Relaxed structures from a DFT study of CF2 adsorbed on bare C54-TiSi2(001)

They can include metastable forms and reference structures, such as a clean host or a free molecule. Learned potentials proposed many of the starting structures, and made any amorphous part.

A slab (1 C, 2 F, 64 Si and 32 Ti atoms), relaxed in r2SCAN+rVV10 with the first 48 atoms held:
99
Lattice="12.5473 0 0 -1.763 12.492 0 0 0 23" pbc="T T F"
Si 4.962 0.254 5
Ti 2.242 0.781 5
Si 12.07 1.307 5
Si 9.447 1.816 5
Ti 6.727 2.342 5
Si 4.008 2.869 5
Si 1.384 3.377 5
Ti 11.212 3.904 5
Si 8.493 4.43 5
Si 5.869 4.939 5
Ti 3.15 5.465 5
Si 0.43 5.992 5
Si 10.354 6.5 5
Ti 7.635 7.027 5
Si 4.915 7.553 5
Si 2.292 8.062 5
Ti -0.428 8.588 5
Si 9.4 9.115 5
Si 6.776 9.623 5
Ti 4.057 10.15 5
Si 1.337 10.676 5
Si -1.286 11.184 5
Ti 8.542 11.711 5
Si 5.822 12.238 5
Ti 0 0 7.127
Si 9.828 0.527 7.127
Si 7.204 1.035 7.127
Ti 4.485 1.562 7.127
Si 1.765 2.088 7.127
Si 11.689 2.596 7.127
Ti 8.97 3.123 7.127
Si 6.25 3.65 7.127
Si 3.627 4.158 7.127
Ti 0.907 4.684 7.127
Si 10.735 5.211 7.127
Si 8.112 5.719 7.127
Ti 5.392 6.246 7.127
Si 2.673 6.773 7.127
Si 0.049 7.281 7.127
Ti 9.877 7.808 7.127
Si 7.157 8.334 7.127
Si 4.534 8.842 7.127
Ti 1.815 9.369 7.127
Si -0.905 9.896 7.127
Si 9.019 10.404 7.127
Ti 6.299 10.931 7.127
Si 3.58 11.457 7.127
Si 0.956 11.965 7.127
Si 0.927 1.04 9.242
Ti 10.748 1.565 9.246
Ti 7.184 4.684 9.243
Ti 3.601 7.811 9.247
Si 0.895 8.339 9.244
Si 3.562 0.488 9.305
Si 8.023 2.136 9.293
Si 5.383 2.64 9.251
Ti 2.696 3.123 9.306
Si -0.023 3.642 9.254
Si 9.906 4.121 9.294
Si 4.454 5.25 9.291
Si 1.832 5.728 9.252
Ti -0.881 6.243 9.31
Si 8.961 6.736 9.262
Si 6.337 7.235 9.292
Si 10.804 8.853 9.278
Ti 8.098 9.37 9.346
Si 5.379 9.859 9.256
Si 2.744 10.38 9.346
Ti 0.013 10.931 9.284
Si 9.854 11.52 9.317
Si 7.206 11.988 9.264
Ti 4.516 12.483 9.371
Ti 8.458 0.824 11.384
Si 5.758 1.555 11.361
Si 3.198 1.706 11.394
Ti 0.508 2.337 11.369
Si 10.341 2.774 11.44
Ti 4.861 3.941 11.412
Si 2.169 4.571 11.369
Si -0.356 4.8 11.372
Ti 9.491 5.428 11.409
Si 4.036 6.573 11.415
Ti 1.312 7.04 11.365
Si 11.187 7.691 11.395
Si 8.65 7.872 11.384
Ti 5.904 8.527 11.4
Ti 10.379 10.201 11.426
Si 5.106 10.95 11.374
Si 7.668 10.906 11.397
Si -0.437 12.333 11.438
Si 11.236 0.405 11.47
Si 7.615 3.493 11.459
Si 6.739 5.879 11.451
Si 3.143 9.008 11.455
Si 0.504 9.536 11.451
Ti 2.232 11.669 11.659
C -0.136 10.885 12.574
F 2.632 11.753 13.413
F -0.291 10.837 13.942

A slab (1 C, 2 F, 64 Si and 32 Ti atoms), relaxed in r2SCAN+rVV10 with the first 48 atoms held:
99
Lattice="12.5473 0 0 -1.763 12.492 0 0 0 23" pbc="T T F"
Si 4.962 0.254 5
Ti 2.242 0.781 5
Si 12.07 1.307 5
Si 9.447 1.816 5
Ti 6.727 2.342 5
Si 4.008 2.869 5
Si 1.384 3.377 5
Ti 11.212 3.904 5
Si 8.493 4.43 5
Si 5.869 4.939 5
Ti 3.15 5.465 5
Si 0.43 5.992 5
Si 10.354 6.5 5
Ti 7.635 7.027 5
Si 4.915 7.553 5
Si 2.292 8.062 5
Ti -0.428 8.588 5
Si 9.4 9.115 5
Si 6.776 9.623 5
Ti 4.057 10.15 5
Si 1.337 10.676 5
Si -1.286 11.184 5
Ti 8.542 11.711 5
Si 5.822 12.238 5
Ti 0 0 7.127
Si 9.828 0.527 7.127
Si 7.204 1.035 7.127
Ti 4.485 1.562 7.127
Si 1.765 2.088 7.127
Si 11.689 2.596 7.127
Ti 8.97 3.123 7.127
Si 6.25 3.65 7.127
Si 3.627 4.158 7.127
Ti 0.907 4.684 7.127
Si 10.735 5.211 7.127
Si 8.112 5.719 7.127
Ti 5.392 6.246 7.127
Si 2.673 6.773 7.127
Si 0.049 7.281 7.127
Ti 9.877 7.808 7.127
Si 7.157 8.334 7.127
Si 4.534 8.842 7.127
Ti 1.815 9.369 7.127
Si -0.905 9.896 7.127
Si 9.019 10.404 7.127
Ti 6.299 10.931 7.127
Si 3.58 11.457 7.127
Si 0.956 11.965 7.127
Ti 6.274 0.003 9.247
Si 3.566 0.53 9.244
Si 1.836 5.723 9.242
Ti 11.657 6.249 9.245
Ti 8.093 9.367 9.243
Si 0.928 1.044 9.278
Ti 10.768 1.56 9.346
Si 8.051 2.05 9.256
Si 5.416 2.571 9.346
Ti 2.684 3.122 9.284
Si -0.023 3.71 9.316
Si 9.878 4.179 9.265
Si 4.471 5.172 9.305
Si 8.932 6.819 9.292
Si 6.292 7.322 9.251
Ti 3.605 7.807 9.306
Si 0.886 8.326 9.254
Si 10.815 8.805 9.294
Si 5.363 9.933 9.29
Si 2.74 10.412 9.252
Ti 0.028 10.927 9.31
Si 9.87 11.419 9.263
Si 7.247 11.918 9.292
Ti 7.188 4.674 9.371
Si 11.325 0.065 11.384
Ti 8.578 0.718 11.4
Ti 0.504 2.394 11.427
Si 7.777 3.14 11.374
Si 10.34 3.096 11.397
Si 2.236 4.524 11.439
Ti 9.368 5.507 11.383
Si 6.667 6.239 11.36
Si 4.106 6.39 11.394
Ti 1.418 7.021 11.369
Si 11.251 7.458 11.44
Ti 5.77 8.624 11.411
Si 3.079 9.255 11.369
Si 0.553 9.485 11.373
Ti 10.401 10.113 11.409
Si 4.946 11.256 11.415
Ti 2.222 11.723 11.365
Si -0.45 12.374 11.395
Si 5.815 1.199 11.454
Si 3.176 1.728 11.453
Si -0.401 5.088 11.469
Si 8.525 8.176 11.459
Si 7.648 10.561 11.451
Ti 4.904 3.861 11.659
C 2.544 3.08 12.579
F 5.316 3.951 13.411
F 2.402 3.036 13.947

A slab (1 C, 2 F, 64 Si and 32 Ti atoms), relaxed in r2SCAN+rVV10 with the first 48 atoms held:
99
Lattice="12.5473 0 0 -1.763 12.492 0 0 0 23" pbc="T T F"
Si 4.962 0.254 5
Ti 2.242 0.781 5
Si 12.07 1.307 5
Si 9.447 1.816 5
Ti 6.727 2.342 5
Si 4.008 2.869 5
Si 1.384 3.377 5
Ti 11.212 3.904 5
Si 8.493 4.43 5
Si 5.869 4.939 5
Ti 3.15 5.465 5
Si 0.43 5.992 5
Si 10.354 6.5 5
Ti 7.635 7.027 5
Si 4.915 7.553 5
Si 2.292 8.062 5
Ti -0.428 8.588 5
Si 9.4 9.115 5
Si 6.776 9.623 5
Ti 4.057 10.15 5
Si 1.337 10.676 5
Si -1.286 11.184 5
Ti 8.542 11.711 5
Si 5.822 12.238 5
Ti 0 0 7.127
Si 9.828 0.527 7.127
Si 7.204 1.035 7.127
Ti 4.485 1.562 7.127
Si 1.765 2.088 7.127
Si 11.689 2.596 7.127
Ti 8.97 3.123 7.127
Si 6.25 3.65 7.127
Si 3.627 4.158 7.127
Ti 0.907 4.684 7.127
Si 10.735 5.211 7.127
Si 8.112 5.719 7.127
Ti 5.392 6.246 7.127
Si 2.673 6.773 7.127
Si 0.049 7.281 7.127
Ti 9.877 7.808 7.127
Si 7.157 8.334 7.127
Si 4.534 8.842 7.127
Ti 1.815 9.369 7.127
Si -0.905 9.896 7.127
Si 9.019 10.404 7.127
Ti 6.299 10.931 7.127
Si 3.58 11.457 7.127
Si 0.956 11.965 7.127
Ti 11.643 6.251 9.24
Ti 8.103 9.373 9.245
Si 9.89 11.411 9.25
Si 3.575 0.498 9.265
Si 0.929 1.022 9.268
Ti 10.776 1.569 9.343
Si 8.064 2.063 9.253
Si 5.42 2.575 9.318
Ti 2.69 3.117 9.331
Si -0.032 3.708 9.285
Si 9.862 4.194 9.256
Si 4.462 5.208 9.312
Si 1.832 5.733 9.256
Si 8.916 6.829 9.286
Si 6.293 7.332 9.256
Ti 3.605 7.801 9.276
Si 0.858 8.319 9.267
Si 10.815 8.807 9.287
Si 5.362 9.938 9.283
Si 2.757 10.375 9.277
Ti 0.025 10.921 9.314
Si 7.273 11.919 9.291
Ti 4.516 12.487 9.264
Ti 7.168 4.696 9.353
Si 11.282 0.032 11.365
Ti 8.646 0.774 11.392
Si 5.877 1.296 11.434
Si 3.244 1.638 11.37
Ti 0.395 2.367 11.353
Si 10.288 3.111 11.391
Si 7.744 3.189 11.356
Si 2.081 4.544 11.352
Ti 9.345 5.521 11.392
Si 6.63 6.23 11.368
Si 4.035 6.43 11.412
Ti 1.33 7.003 11.416
Si 11.207 7.451 11.433
Si 8.475 8.153 11.447
Ti 5.711 8.657 11.392
Si 2.943 9.032 11.395
Si 0.478 9.48 11.399
Ti 10.371 10.097 11.414
Si 5.176 11.363 11.448
Ti 2.363 11.67 11.386
Si -0.484 12.377 11.403
Si -0.512 5.033 11.46
Si 7.653 10.572 11.476
Ti 4.954 3.884 11.604
C 4.052 10.184 12.345
F 4.978 3.89 13.402
F 4.048 10.15 13.744

A slab (1 C, 2 F, 64 Si and 32 Ti atoms), relaxed in rev-vdW-DF2 with the first 48 atoms held:
99
Lattice="12.6175 0 0 -1.7729 12.5619 0 0 0 23.1288" pbc="T T F"
Si 4.99 0.255 5.028
Ti 2.255 0.785 5.028
Si 12.138 1.314 5.028
Si 9.5 1.826 5.028
Ti 6.765 2.355 5.028
Si 4.03 2.885 5.028
Si 1.392 3.396 5.028
Ti 11.275 3.926 5.028
Si 8.541 4.455 5.028
Si 5.902 4.967 5.028
Ti 3.168 5.496 5.028
Si 0.432 6.026 5.028
Si 10.412 6.536 5.028
Ti 7.678 7.066 5.028
Si 4.942 7.595 5.028
Si 2.305 8.107 5.028
Ti -0.43 8.636 5.028
Si 9.453 9.166 5.028
Si 6.814 9.677 5.028
Ti 4.08 10.207 5.028
Si 1.344 10.736 5.028
Si -1.293 11.247 5.028
Ti 8.59 11.777 5.028
Si 5.855 12.306 5.028
Ti 0 0 7.167
Si 9.883 0.53 7.167
Si 7.244 1.041 7.167
Ti 4.51 1.571 7.167
Si 1.775 2.1 7.167
Si 11.755 2.611 7.167
Ti 9.02 3.141 7.167
Si 6.285 3.67 7.167
Si 3.647 4.181 7.167
Ti 0.912 4.71 7.167
Si 10.795 5.24 7.167
Si 8.157 5.751 7.167
Ti 5.422 6.281 7.167
Si 2.688 6.811 7.167
Si 0.049 7.322 7.167
Ti 9.932 7.852 7.167
Si 7.197 8.381 7.167
Si 4.559 8.892 7.167
Ti 1.825 9.421 7.167
Si -0.91 9.951 7.167
Si 9.069 10.462 7.167
Ti 6.334 10.992 7.167
Si 3.6 11.521 7.167
Si 0.961 12.032 7.167
Si 3.591 0.496 9.305
Si 0.944 0.998 9.331
Ti 10.806 1.571 9.316
Si 8.082 2.155 9.34
Si 5.407 2.618 9.312
Si -0.001 3.658 9.302
Ti 7.217 4.715 9.314
Si 4.478 5.283 9.332
Si 1.829 5.776 9.303
Si 9.031 6.769 9.346
Si 6.37 7.28 9.341
Ti 3.618 7.848 9.299
Si 0.883 8.427 9.331
Si 10.825 8.927 9.301
Si 5.42 9.926 9.315
Si 2.774 10.418 9.334
Ti 0.033 10.996 9.3
Si 9.909 11.563 9.332
Si 7.234 12.05 9.319
Ti 2.705 3.139 9.385
Si 9.938 4.167 9.377
Ti -0.874 6.285 9.399
Ti 8.135 9.422 9.369
Ti 4.525 12.554 9.377
Ti 8.58 0.868 11.421
Si 3.242 1.621 11.45
Ti 0.561 2.339 11.44
Ti 4.865 3.939 11.439
Si -0.289 4.793 11.434
Ti 1.31 7.106 11.429
Si 11.249 7.833 11.415
Si 8.642 7.97 11.441
Ti 10.326 10.237 11.45
Si 5.095 11.086 11.446
Ti 2.357 11.732 11.443
Si 11.35 0.292 11.483
Si 5.768 1.474 11.46
Si 10.579 2.848 11.504
Si 7.46 3.457 11.51
Si 2.229 4.666 11.457
Si 6.7 5.985 11.498
Si 4.068 6.633 11.513
Ti 5.931 8.604 11.461
Si 3.178 9.052 11.521
Si 0.503 9.78 11.513
Si 7.629 10.907 11.464
Si -0.433 12.225 11.502
Ti 9.471 5.42 11.664
C 8.979 2.942 12.466
F 9.836 5.633 13.432
F 8.951 2.829 13.856

A slab (1 C, 2 F, 64 Si and 32 Ti atoms), relaxed in vdW-DF2 with the first 48 atoms held:
99
Lattice="12.8861 0 0 -1.8106 12.8293 0 0 0 23.621" pbc="T T F"
Si 5.096 0.261 5.135
Ti 2.303 0.802 5.135
Si 12.396 1.342 5.135
Si 9.702 1.865 5.135
Ti 6.909 2.405 5.135
Si 4.116 2.946 5.135
Si 1.421 3.468 5.135
Ti 11.515 4.009 5.135
Si 8.722 4.55 5.135
Si 6.028 5.072 5.135
Ti 3.235 5.613 5.135
Si 0.442 6.154 5.135
Si 10.634 6.676 5.135
Ti 7.841 7.217 5.135
Si 5.048 7.757 5.135
Si 2.354 8.28 5.135
Ti -0.44 8.82 5.135
Si 9.654 9.361 5.135
Si 6.959 9.883 5.135
Ti 4.166 10.424 5.135
Si 1.373 10.964 5.135
Si -1.321 11.486 5.135
Ti 8.773 12.027 5.135
Si 5.979 12.568 5.135
Ti 0 0 7.319
Si 10.093 0.541 7.319
Si 7.399 1.063 7.319
Ti 4.606 1.604 7.319
Si 1.813 2.144 7.319
Si 12.005 2.666 7.319
Ti 9.212 3.207 7.319
Si 6.419 3.749 7.319
Si 3.725 4.27 7.319
Ti 0.931 4.811 7.319
Si 11.025 5.352 7.319
Si 8.331 5.873 7.319
Ti 5.538 6.415 7.319
Si 2.745 6.956 7.319
Si 0.05 7.478 7.319
Ti 10.144 8.019 7.319
Si 7.35 8.559 7.319
Si 4.656 9.081 7.319
Ti 1.864 9.622 7.319
Si -0.929 10.163 7.319
Si 9.262 10.685 7.319
Ti 6.469 11.226 7.319
Si 3.677 11.766 7.319
Si 0.982 12.288 7.319
Si 3.751 0.538 9.444
Si 0.882 1.111 9.447
Ti 6.425 0.017 9.542
Ti 11.049 1.584 9.511
Si 8.309 2.167 9.539
Si 5.501 2.66 9.519
Si -0.053 3.764 9.487
Ti 7.355 4.818 9.519
Si 4.497 5.363 9.537
Si 1.929 5.857 9.51
Si 9.144 6.913 9.485
Si 0.836 8.588 9.538
Si 11.104 9.088 9.503
Si 5.59 10.151 9.499
Si 2.821 10.653 9.464
Ti 0.027 11.235 9.548
Si 7.376 12.305 9.484
Ti 2.756 3.217 9.576
Si 10.219 4.226 9.566
Ti -0.9 6.41 9.569
Si 6.551 7.463 9.557
Ti 3.709 8.01 9.564
Ti 8.339 9.599 9.583
Si 10.167 11.827 9.571
Si 2.326 0.732 11.396
Si 10.071 7.957 11.501
Ti 0.37 2.332 11.633
Si 7.587 3.27 11.613
Si 0.995 4.768 11.556
Ti 1.408 7.283 11.646
Si 7.977 11.306 11.616
Si 5.219 11.359 11.591
Ti 2.484 12.003 11.575
Si 5.683 1.484 11.683
Ti 5.066 4.032 11.656
Ti 9.525 5.435 11.655
Si 6.814 6.302 11.744
Ti 5.931 8.817 11.661
Si 3.038 9.504 11.656
Si 0.511 9.8 11.725
Ti 10.594 10.464 11.673
Si 11.667 0.202 11.754
Ti 8.788 0.89 11.845
Si 10.775 2.924 11.817
Si 4.295 6.51 11.75
Si 2.739 3.094 12.332
Si 11.916 6.364 12.306
C 9.156 3.34 12.637
Si 8.355 9.235 12.639
F 8.441 0.632 13.645
F 9.077 3.48 14.057

A slab (1 C, 2 F, 64 Si and 32 Ti atoms), relaxed in optB88-vdW with the first 48 atoms held:
99
Lattice="12.6778 0 0 -1.7814 12.6219 0 0 0 23.2392" pbc="T T F"
Si 5.014 0.257 5.052
Ti 2.265 0.789 5.052
Si 12.195 1.321 5.052
Si 9.545 1.835 5.052
Ti 6.797 2.366 5.052
Si 4.05 2.899 5.052
Si 1.398 3.412 5.052
Ti 11.329 3.945 5.052
Si 8.581 4.476 5.052
Si 5.93 4.99 5.052
Ti 3.183 5.522 5.052
Si 0.434 6.054 5.052
Si 10.462 6.568 5.052
Ti 7.714 7.1 5.052
Si 4.966 7.632 5.052
Si 2.316 8.146 5.052
Ti -0.433 8.677 5.052
Si 9.498 9.21 5.052
Si 6.847 9.723 5.052
Ti 4.099 10.256 5.052
Si 1.351 10.787 5.052
Si -1.299 11.3 5.052
Ti 8.631 11.833 5.052
Si 5.883 12.365 5.052
Ti 0 0 7.201
Si 9.93 0.532 7.201
Si 7.279 1.046 7.201
Ti 4.532 1.578 7.201
Si 1.783 2.11 7.201
Si 11.811 2.623 7.201
Ti 9.063 3.156 7.201
Si 6.315 3.688 7.201
Si 3.665 4.201 7.201
Ti 0.916 4.733 7.201
Si 10.847 5.265 7.201
Si 8.196 5.779 7.201
Ti 5.448 6.311 7.201
Si 2.701 6.843 7.201
Si 0.049 7.357 7.201
Ti 9.98 7.889 7.201
Si 7.231 8.421 7.201
Si 4.581 8.934 7.201
Ti 1.834 9.466 7.201
Si -0.914 9.999 7.201
Si 9.113 10.512 7.201
Ti 6.364 11.045 7.201
Si 3.617 11.576 7.201
Si 0.966 12.089 7.201
Si 3.596 0.551 9.339
Si 0.91 1.066 9.345
Si 5.456 2.618 9.334
Si 4.499 5.271 9.342
Si 1.853 5.795 9.348
Ti -0.888 6.329 9.332
Si 0.89 8.41 9.341
Ti 8.179 9.455 9.337
Si 5.475 9.956 9.344
Si 2.774 10.484 9.342
Ti 10.871 1.575 9.397
Si 8.163 2.124 9.418
Ti 2.712 3.164 9.409
Si -0.021 3.76 9.371
Si 9.975 4.196 9.386
Ti 7.255 4.736 9.358
Si 9.037 6.869 9.389
Si 6.391 7.319 9.377
Ti 3.639 7.879 9.398
Si 10.916 8.891 9.392
Ti 0.03 11.056 9.43
Si 9.967 11.579 9.363
Ti 4.555 12.609 9.441
Si 7.293 12.066 9.454
Ti 2.29 11.819 11.417
Si 11.346 0.114 11.504
Si 5.739 1.461 11.473
Si 3.213 1.677 11.514
Ti 0.494 2.441 11.459
Si 10.616 3.025 11.53
Si 7.485 3.406 11.528
Ti 4.901 3.92 11.466
Si 2.135 4.613 11.481
Ti 9.417 5.477 11.5
Si 6.716 6.047 11.534
Si 4.151 6.436 11.488
Ti 1.363 7.107 11.493
Ti 5.915 8.637 11.501
Si 3.086 9.303 11.518
Si 0.538 9.58 11.483
Ti 10.493 10.247 11.493
Si 5.051 11.068 11.456
Si -0.517 12.568 11.505
Si -0.493 5.116 11.589
Si 11.246 7.528 11.568
Si 8.663 8.207 11.559
Si 7.76 10.641 11.585
Ti 8.66 0.876 11.695
C 9.065 3.346 12.509
F 8.392 0.578 13.471
F 9.084 3.441 13.904

A slab (64 Si and 32 Ti atoms), relaxed in rev-vdW-DF2 with the first 48 atoms held:
96
Lattice="12.6175 0 0 -1.7729 12.5619 0 0 0 23.1288" pbc="T T F"
Si 4.99 0.255 5.028
Ti 2.255 0.785 5.028
Si 12.138 1.314 5.028
Si 9.5 1.826 5.028
Ti 6.765 2.355 5.028
Si 4.03 2.885 5.028
Si 1.392 3.396 5.028
Ti 11.275 3.926 5.028
Si 8.541 4.455 5.028
Si 5.902 4.967 5.028
Ti 3.168 5.496 5.028
Si 0.432 6.026 5.028
Si 10.412 6.536 5.028
Ti 7.678 7.066 5.028
Si 4.942 7.595 5.028
Si 2.305 8.107 5.028
Ti -0.43 8.636 5.028
Si 9.453 9.166 5.028
Si 6.814 9.677 5.028
Ti 4.08 10.207 5.028
Si 1.344 10.736 5.028
Si -1.293 11.247 5.028
Ti 8.59 11.777 5.028
Si 5.855 12.306 5.028
Ti 0 0 7.167
Si 9.883 0.53 7.167
Si 7.244 1.041 7.167
Ti 4.51 1.571 7.167
Si 1.775 2.1 7.167
Si 11.755 2.611 7.167
Ti 9.02 3.141 7.167
Si 6.285 3.67 7.167
Si 3.647 4.181 7.167
Ti 0.912 4.71 7.167
Si 10.795 5.24 7.167
Si 8.157 5.751 7.167
Ti 5.422 6.281 7.167
Si 2.688 6.811 7.167
Si 0.049 7.322 7.167
Ti 9.932 7.852 7.167
Si 7.197 8.381 7.167
Si 4.559 8.892 7.167
Ti 1.825 9.421 7.167
Si -0.91 9.951 7.167
Si 9.069 10.462 7.167
Ti 6.334 10.992 7.167
Si 3.6 11.521 7.167
Si 0.961 12.032 7.167
Ti 6.309 0 9.299
Si 3.566 0.579 9.339
Si 0.908 1.07 9.314
Si 8.111 2.07 9.315
Si 5.454 2.561 9.34
Ti 2.711 3.141 9.299
Si -0.033 3.72 9.339
Si 9.928 4.212 9.314
Si 4.514 5.211 9.314
Si 1.857 5.703 9.34
Ti -0.886 6.281 9.3
Si 8.988 6.859 9.34
Si 6.331 7.351 9.314
Si 0.915 8.351 9.314
Si 10.877 8.842 9.34
Ti 8.134 9.421 9.299
Si 5.389 10.001 9.339
Si 2.733 10.492 9.314
Si 9.936 11.492 9.315
Si 7.279 11.983 9.34
Ti 10.818 1.571 9.396
Ti 7.221 4.711 9.395
Ti 3.623 7.852 9.396
Ti 0.025 10.992 9.396
Ti 8.644 0.743 11.443
Ti 0.375 2.397 11.442
Ti 5.046 3.884 11.444
Ti 9.395 5.538 11.444
Ti 1.45 7.025 11.443
Ti 5.798 8.677 11.443
Ti 10.468 10.164 11.443
Ti 2.202 11.82 11.443
Si 11.348 0.055 11.461
Si 5.874 1.195 11.531
Si 3.145 1.945 11.531
Si 10.29 3.085 11.46
Si 7.747 3.196 11.46
Si 2.273 4.338 11.529
Si -0.449 5.084 11.531
Si 6.693 6.225 11.46
Si 4.151 6.336 11.46
Si 11.295 7.477 11.531
Si 8.566 8.225 11.531
Si 3.097 9.367 11.46
Si 0.553 9.478 11.46
Si 7.696 10.617 11.531
Si 4.973 11.365 11.53
Si -0.5 12.508 11.46

A slab (64 Si and 32 Ti atoms), relaxed in vdW-DF2 with the first 48 atoms held:
96
Lattice="12.8861 0 0 -1.8106 12.8293 0 0 0 23.621" pbc="T T F"
Si 5.096 0.261 5.135
Ti 2.303 0.802 5.135
Si 12.396 1.342 5.135
Si 9.702 1.865 5.135
Ti 6.909 2.405 5.135
Si 4.116 2.946 5.135
Si 1.421 3.468 5.135
Ti 11.515 4.009 5.135
Si 8.722 4.55 5.135
Si 6.028 5.072 5.135
Ti 3.235 5.613 5.135
Si 0.442 6.154 5.135
Si 10.634 6.676 5.135
Ti 7.841 7.217 5.135
Si 5.048 7.757 5.135
Si 2.354 8.28 5.135
Ti -0.44 8.82 5.135
Si 9.654 9.361 5.135
Si 6.959 9.883 5.135
Ti 4.166 10.424 5.135
Si 1.373 10.964 5.135
Si -1.321 11.486 5.135
Ti 8.773 12.027 5.135
Si 5.979 12.568 5.135
Ti 0 0 7.319
Si 10.093 0.541 7.319
Si 7.399 1.063 7.319
Ti 4.606 1.604 7.319
Si 1.813 2.144 7.319
Si 12.005 2.666 7.319
Ti 9.212 3.207 7.319
Si 6.419 3.749 7.319
Si 3.725 4.27 7.319
Ti 0.931 4.811 7.319
Si 11.025 5.352 7.319
Si 8.331 5.873 7.319
Ti 5.538 6.415 7.319
Si 2.745 6.956 7.319
Si 0.05 7.478 7.319
Ti 10.144 8.019 7.319
Si 7.35 8.559 7.319
Si 4.656 9.081 7.319
Ti 1.864 9.622 7.319
Si -0.929 10.163 7.319
Si 9.262 10.685 7.319
Ti 6.469 11.226 7.319
Si 3.677 11.766 7.319
Si 0.982 12.288 7.319
Si 8.353 2.096 9.434
Si 1.004 8.511 9.434
Si 3.793 0.507 9.477
Si 0.819 1.115 9.461
Si 5.448 2.699 9.502
Si -0.085 3.816 9.519
Si 10.173 4.229 9.526
Ti 7.394 4.799 9.521
Si 4.634 5.399 9.546
Si 1.929 5.778 9.473
Si 9.331 6.922 9.477
Si 6.357 7.529 9.461
Si 10.986 9.114 9.502
Si 5.453 10.23 9.518
Si 2.825 10.644 9.526
Ti 0.045 11.214 9.521
Si 10.172 11.813 9.546
Si 7.467 12.193 9.473
Ti 6.457 0.025 9.576
Ti 11.024 1.613 9.587
Ti 2.775 3.167 9.583
Ti -0.891 6.439 9.576
Ti 3.676 8.027 9.586
Ti 8.312 9.582 9.583
Si 2.157 0.496 11.375
Si 7.694 6.91 11.375
Si 7.187 2.806 11.467
Si -0.161 9.22 11.468
Ti 8.831 0.733 11.562
Ti 0.412 2.463 11.625
Ti 4.912 3.982 11.634
Ti 9.912 5.681 11.633
Ti 1.482 7.147 11.562
Ti 5.95 8.878 11.625
Ti 10.449 10.396 11.635
Ti 2.564 12.096 11.633
Si 11.836 0.175 11.72
Si 9.863 3.104 11.743
Si 2.196 4.676 11.699
Si 4.486 6.59 11.72
Si 2.515 9.519 11.744
Si 7.734 11.09 11.699
Si -0.278 4.962 11.772
Si 5.26 11.377 11.772
Si 6.36 0.691 12.514
Si 2.905 2.557 12.522
Si -0.988 7.106 12.514
Si 8.443 8.972 12.522

The free adsorbate (1 C and 2 F atoms), relaxed in optB88-vdW:
3
pbc="F F F"
C -0.335 0.287 -0.307
F -0.414 -0.992 -0.006
F 0.749 0.705 0.313

A slab (1 C, 2 F, 64 Si and 32 Ti atoms), relaxed in rev-vdW-DF2 with the first 48 atoms held:
99
Lattice="12.6175 0 0 -1.7729 12.5619 0 0 0 23.1288" pbc="T T F"
Si 4.99 0.255 5.028
Ti 2.255 0.785 5.028
Si 12.138 1.314 5.028
Si 9.5 1.826 5.028
Ti 6.765 2.355 5.028
Si 4.03 2.885 5.028
Si 1.392 3.396 5.028
Ti 11.275 3.926 5.028
Si 8.541 4.455 5.028
Si 5.902 4.967 5.028
Ti 3.168 5.496 5.028
Si 0.432 6.026 5.028
Si 10.412 6.536 5.028
Ti 7.678 7.066 5.028
Si 4.942 7.595 5.028
Si 2.305 8.107 5.028
Ti -0.43 8.636 5.028
Si 9.453 9.166 5.028
Si 6.814 9.677 5.028
Ti 4.08 10.207 5.028
Si 1.344 10.736 5.028
Si -1.293 11.247 5.028
Ti 8.59 11.777 5.028
Si 5.855 12.306 5.028
Ti 0 0 7.167
Si 9.883 0.53 7.167
Si 7.244 1.041 7.167
Ti 4.51 1.571 7.167
Si 1.775 2.1 7.167
Si 11.755 2.611 7.167
Ti 9.02 3.141 7.167
Si 6.285 3.67 7.167
Si 3.647 4.181 7.167
Ti 0.912 4.71 7.167
Si 10.795 5.24 7.167
Si 8.157 5.751 7.167
Ti 5.422 6.281 7.167
Si 2.688 6.811 7.167
Si 0.049 7.322 7.167
Ti 9.932 7.852 7.167
Si 7.197 8.381 7.167
Si 4.559 8.892 7.167
Ti 1.825 9.421 7.167
Si -0.91 9.951 7.167
Si 9.069 10.462 7.167
Ti 6.334 10.992 7.167
Si 3.6 11.521 7.167
Si 0.961 12.032 7.167
Si 3.602 0.505 9.317
Si 0.927 1.027 9.317
Si 8.114 2.076 9.304
Si -0.023 3.718 9.327
Si 9.916 4.207 9.309
Si 1.834 5.764 9.307
Ti 11.711 6.284 9.3
Si 8.977 6.864 9.334
Si 6.321 7.366 9.309
Ti 3.626 7.845 9.324
Si 0.864 8.376 9.319
Si 10.866 8.865 9.333
Ti 8.147 9.426 9.3
Si 5.397 9.995 9.334
Si 2.763 10.431 9.329
Si 9.946 11.484 9.303
Si 7.308 11.99 9.338
Ti 4.537 12.558 9.315
Ti 10.835 1.579 9.385
Si 5.442 2.595 9.37
Ti 2.706 3.136 9.378
Ti 7.212 4.721 9.398
Si 4.495 5.237 9.367
Ti 0.023 10.986 9.358
Si 11.335 0.062 11.429
Ti 8.682 0.779 11.443
Si 3.248 1.656 11.438
Ti 0.413 2.374 11.41
Si 7.772 3.217 11.421
Si 2.119 4.572 11.42
Ti 9.412 5.543 11.441
Si 6.687 6.25 11.436
Ti 5.742 8.701 11.446
Ti 2.381 11.735 11.439
Si 5.891 1.306 11.5
Si 10.342 3.096 11.457
Si -0.487 5.006 11.503
Si 4.067 6.481 11.482
Ti 1.325 7.046 11.461
Si 11.248 7.531 11.48
Si 8.54 8.186 11.51
Si 2.966 9.069 11.456
Si 0.481 9.562 11.473
Ti 10.419 10.167 11.466
Si 7.687 10.639 11.543
Si 5.197 11.418 11.502
Si -0.48 12.429 11.464
Ti 4.976 3.909 11.664
C 4.068 10.239 12.403
F 5.005 3.917 13.473
F 4.057 10.218 13.814
